Relaxed surfaces of TaNbB4 (P6/mmm)

Miller indices refer to the conventional cell with roughly a = 3.1 Å, c = 6.6 Å. A slab's termination, or an adsorbate's site, needn't be the most stable one. Unless it was free, the lattice is the bulk crystal's, which may come from another functional.

A (10-12) slab (20 B, 5 Nb and 5 Ta atoms), relaxed in r2SCAN:
30
Lattice="3.0952 0 0 0 8.5295 0 0 0 23.9519" pbc="T T F"
B 1.548 0.813 7.494
B 0 5.115 7.506
B 0 0.2 7.817
Nb 0 2.649 7.9
B 1.548 4.494 7.873
Ta 1.548 6.914 7.911
B 1.548 3.374 9.533
B 0 7.624 9.538
Nb 1.548 0.933 9.906
Ta 0 5.193 9.909
B 0 2.783 10.228
B 1.548 7.032 10.219
B 0 1.634 11.629
B 1.548 5.884 11.623
Ta 1.548 3.475 11.976
Nb 0 7.74 11.976
B 1.548 1.066 12.329
B 0 5.316 12.323
B 0 4.167 13.724
B 1.548 8.447 13.733
Ta 0 1.757 14.043
Nb 1.548 6.017 14.046
B 1.548 3.576 14.419
B 0 7.855 14.414
Ta 1.548 0.036 16.041
B 1.548 2.456 16.079
Nb 0 4.301 16.052
B 0 6.75 16.134
B 0 1.835 16.446
B 1.548 6.137 16.458

A (11-24) slab (40 B, 10 Nb and 10 Ta atoms), relaxed in r2SCAN:
60
Lattice="5.3611 0 0 0 9.0737 0 0 0 25.1024" pbc="T T F"
B 1.841 1.281 7.501
B 3.52 1.281 7.501
B 1.835 5.862 7.521
B 3.526 5.862 7.521
Nb 2.681 3.529 7.641
Ta 2.681 8.065 7.652
B 0.865 0.172 8.39
B 4.496 0.172 8.39
B 0.871 4.733 8.414
B 4.491 4.733 8.414
Nb 0 2.457 8.605
Ta 0 7.001 8.603
B 1.778 3.7 9.732
B 3.583 3.7 9.732
B 1.782 8.222 9.733
B 3.579 8.222 9.733
Nb 2.681 1.416 9.773
Ta 2.681 5.939 9.78
B 0.89 2.601 10.845
B 4.471 2.601 10.845
B 0.889 7.124 10.832
B 4.472 7.124 10.832
Nb 0 0.327 10.869
Ta 0 4.865 10.855
B 1.79 1.55 12.011
B 3.572 1.55 12.011
Ta 2.681 3.812 11.994
B 1.788 6.071 11.996
B 3.573 6.071 11.996
Nb 2.681 8.35 12.003
B 0.892 0.462 13.106
B 4.469 0.462 13.106
Ta 0 2.721 13.109
B 0.891 4.983 13.092
B 4.47 4.983 13.092
Nb 0 7.257 13.099
Ta 2.681 1.668 14.248
Nb 2.681 6.206 14.233
B 1.791 3.932 14.257
B 3.57 3.932 14.257
B 1.792 8.482 14.27
B 3.569 8.482 14.27
Ta 0 0.594 15.322
Nb 0 5.117 15.329
B 0.902 2.833 15.37
B 4.459 2.833 15.37
B 0.898 7.385 15.37
B 4.463 7.385 15.37
Nb 2.681 4.076 16.497
Ta 2.681 8.606 16.499
B 1.81 1.8 16.688
B 3.551 1.8 16.688
B 1.815 6.361 16.712
B 3.546 6.361 16.712
Nb 0 3.004 17.461
Ta 0 7.541 17.451
B 0.845 0.671 17.582
B 4.516 0.671 17.582
B 0.839 5.252 17.602
B 4.522 5.252 17.602

A (10-13) slab (56 B, 14 Nb and 14 Ta atoms), relaxed in r2SCAN:
84
Lattice="3.0952 0 0 0 20.8499 0 0 0 26.8407" pbc="T T F"
Nb 0 2.411 7.626
B 1.548 4.14 7.579
B 0 4.75 7.641
B 1.548 15.152 7.804
B 0 14.428 8.172
Ta 1.548 6.394 8.422
B 1.548 8.829 8.487
Ta 0 16.787 8.454
B 0 19.233 8.463
B 1.548 18.596 8.593
B 0 8.161 8.654
Nb 1.548 0.069 9.202
B 0 12.966 9.209
B 1.548 2.528 9.325
Nb 0 10.495 9.25
B 1.548 12.278 9.739
B 0 1.836 9.864
Ta 0 4.271 10.041
Ta 1.548 14.681 10.078
B 0 6.715 10.16
B 1.548 17.117 10.193
B 1.548 6.006 10.693
B 0 16.407 10.737
Nb 1.548 8.454 10.878
Nb 0 18.837 10.894
B 0 0.422 10.996
B 1.548 10.899 10.984
B 0 10.183 11.564
B 1.548 20.579 11.56
Ta 1.548 2.157 11.711
Ta 0 12.585 11.728
B 1.548 4.592 11.822
B 0 15.009 11.873
B 0 3.899 12.4
B 1.548 14.308 12.433
Nb 0 6.336 12.559
Nb 1.548 16.738 12.588
B 0 8.784 12.701
B 1.548 19.196 12.713
B 1.548 8.095 13.279
B 0 18.506 13.295
Ta 0 0.086 13.42
Ta 1.548 10.511 13.42
B 0 2.516 13.546
B 1.548 12.927 13.562
B 1.548 1.826 14.127
B 0 12.238 14.14
Nb 1.548 4.284 14.253
Nb 0 14.686 14.282
B 1.548 6.714 14.408
B 0 17.123 14.441
B 0 6.013 14.968
B 1.548 16.43 15.019
Ta 0 8.437 15.113
Ta 1.548 18.865 15.13
B 1.548 0.443 15.281
B 0 10.839 15.277
B 0 20.6 15.845
Nb 0 2.185 15.947
B 1.548 10.123 15.857
Nb 1.548 12.568 15.962
B 0 4.615 16.104
B 1.548 15.016 16.147
B 1.548 3.906 16.647
B 0 14.308 16.681
Ta 1.548 6.341 16.763
Ta 0 16.751 16.8
B 0 19.187 16.976
B 1.548 8.745 17.102
B 1.548 18.494 17.516
Nb 1.548 0.103 17.639
B 0 8.057 17.632
Nb 0 10.528 17.59
B 1.548 2.426 18.247
B 0 12.861 18.186
B 0 1.789 18.377
Ta 0 4.235 18.387
B 1.548 12.193 18.353
Ta 1.548 14.628 18.419
B 0 6.594 18.669
B 1.548 5.87 19.037
B 0 16.272 19.2
Nb 0 18.611 19.214
B 1.548 16.882 19.261

A (20-23) slab (36 B, 9 Nb and 9 Ta atoms), relaxed in r2SCAN with the first 21 atoms held:
54
Lattice="3.0952 0 0 1.5476 15.5148 0 0 0 25.3924" pbc="T T F"
B 1.548 9.477 10.889
Ta 3.095 11.347 10.977
B 1.548 13.216 11.065
B 3.095 5.227 11.447
Nb 1.548 7.121 11.55
B 3.095 9.014 11.653
B 1.548 1.025 12.035
Ta 3.095 2.895 12.123
B 1.548 4.764 12.211
B 1.548 12.29 12.594
Nb 3.095 14.183 12.696
B 3.095 0.562 12.799
B 3.095 8.088 13.181
Ta 1.548 9.957 13.269
B 3.095 11.827 13.358
B 1.548 3.838 13.74
Nb 3.095 5.731 13.842
B 1.548 7.625 13.945
B 1.548 15.15 14.327
Ta 1.548 1.505 14.415
B 3.095 3.375 14.504
B 1.548 3.811 7.467
Ta 3.096 5.521 7.67
B 3.096 3.261 7.953
B 1.548 15.111 8.05
Nb 1.549 1.448 8.222
B 3.096 14.555 8.467
B 3.096 10.958 8.591
Ta 1.548 12.779 8.789
B 1.548 10.377 8.954
B 1.548 6.684 9.065
Nb 3.096 8.621 9.353
B 3.096 2.413 9.736
Ta 1.547 4.283 9.843
B 3.096 6.196 9.873
B 3.095 13.705 10.303
Nb 3.095 0.066 10.422
B 1.548 1.943 10.502
B 3.095 10.911 14.911
Nb 1.548 12.814 14.937
B 3.095 14.673 15.093
Ta 3.095 8.524 15.594
B 1.547 6.695 15.677
B 1.547 10.438 15.673
Nb 1.547 4.3 16.031
B 3.095 6.159 16.206
B 3.095 2.488 16.337
Ta 3.095 0.1 16.6
B 1.547 1.921 16.775
B 3.095 13.841 16.934
Nb 3.095 11.462 17.16
B 1.547 9.547 17.345
B 1.547 13.291 17.338
B 3.095 9.278 17.776
